Relaxed structures from a DFT study of the aqueous cleavage of the Si-H bond of Si(SiH3)3-H (a cluster model of silicon) by water (helped by NH3); 3 further explicit waters

They can include metastable forms and fragments. Learned potentials proposed many of the starting structures.

The reactants' complex (21 H, 1 N, 4 O and 4 Si atoms, singlet), relaxed in B3LYP-D4 in a continuum of water:
30
pbc="F F F"
Si 2.542 -1.978 0.129
Si 1.259 -0.203 -0.709
Si 0.049 -0.94 -2.578
Si 2.655 1.576 -1.333
H 0.313 0.269 0.335
O -2.198 -1.847 0.709
N -1.654 2.503 -1.121
O -0.291 -1.706 2.697
O -0.729 0.99 2.966
O -2.559 0.936 0.973
H 3.595 -2.335 -0.86
H 3.207 -1.602 1.404
H 1.702 -3.181 0.368
H -0.892 -2.029 -2.197
H -0.738 0.166 -3.184
H 0.984 -1.471 -3.605
H 3.472 2.045 -0.182
H 1.85 2.722 -1.835
H 3.577 1.14 -2.415
H -1.483 -1.891 1.39
H -1.804 -2.209 -0.099
H -1.657 2.036 -2.031
H -0.7 2.838 -0.97
H -2.243 3.333 -1.217
H -0.559 -2.168 3.505
H -0.412 -0.744 2.895
H -1.18 1.254 3.782
H -1.424 1.045 2.254
H -2.461 -0.012 0.736
H -2.22 1.463 0.19

The products' complex (21 H, 1 N, 4 O and 4 Si atoms, singlet), relaxed in B3LYP-D4 in a continuum of water:
30
pbc="F F F"
Si -0.644 -3.418 -0.316
Si 0.252 -1.256 -0.633
Si -0.093 -0.735 -2.91
Si 2.586 -1.469 -0.347
H 1.543 2.88 -0.945
O -2.299 -0.943 2.063
N -1.548 2.15 -0.237
O 1.144 1.17 2.046
O -0.117 3.576 1.791
O -0.399 -0.16 0.374
H -0.448 -3.897 1.082
H 0.016 -4.4 -1.222
H -2.107 -3.465 -0.598
H -1.544 -0.628 -3.235
H 0.538 0.561 -3.291
H 0.487 -1.792 -3.787
H 3.304 -0.192 -0.62
H 2.937 -1.884 1.041
H 3.137 -2.499 -1.273
H -1.57 -0.663 1.439
H -1.865 -1.526 2.702
H -2.566 2.11 -0.134
H -1.147 2.808 0.465
H -1.321 2.475 -1.181
H 1.088 0.731 2.907
H 1.437 2.153 -1.143
H -0.623 3.778 2.593
H 0.366 2.734 1.994
H 0.569 0.62 1.43
H -1.113 1.18 -0.059

An intermediate (21 H, 1 N, 4 O and 4 Si atoms, singlet), relaxed in B3LYP-D4 in a continuum of water:
30
pbc="F F F"
Si 1.079 0.834 -2.98
Si 0.37 -0.275 -1.043
Si -0.853 -2.246 -1.363
Si 2.485 -1.698 -1.216
H 0.898 0.084 0.308
O -1.084 0.839 -0.658
N -0.473 2.781 1.169
O -2.599 -0.143 1.337
O -0.583 -1.169 2.844
O 0.672 1.235 3.228
H 0.145 1.866 -3.528
H 2.375 1.535 -2.742
H 1.319 -0.151 -4.073
H -0.397 -2.939 -2.602
H -2.335 -2.09 -1.48
H -0.625 -3.196 -0.235
H 2.586 -2.712 -0.103
H 3.743 -0.889 -1.018
H 2.813 -2.518 -2.437
H -1.309 3.28 1.49
H -1.656 1.05 -1.413
H -0.734 2.098 0.403
H 0.202 3.464 0.811
H -0.049 2.253 1.971
H -2.095 0.216 0.555
H -3.225 -0.783 0.967
H -0.041 -1.725 2.263
H -1.342 -0.872 2.278
H 0.245 0.345 3.136
H 0.468 1.523 4.131
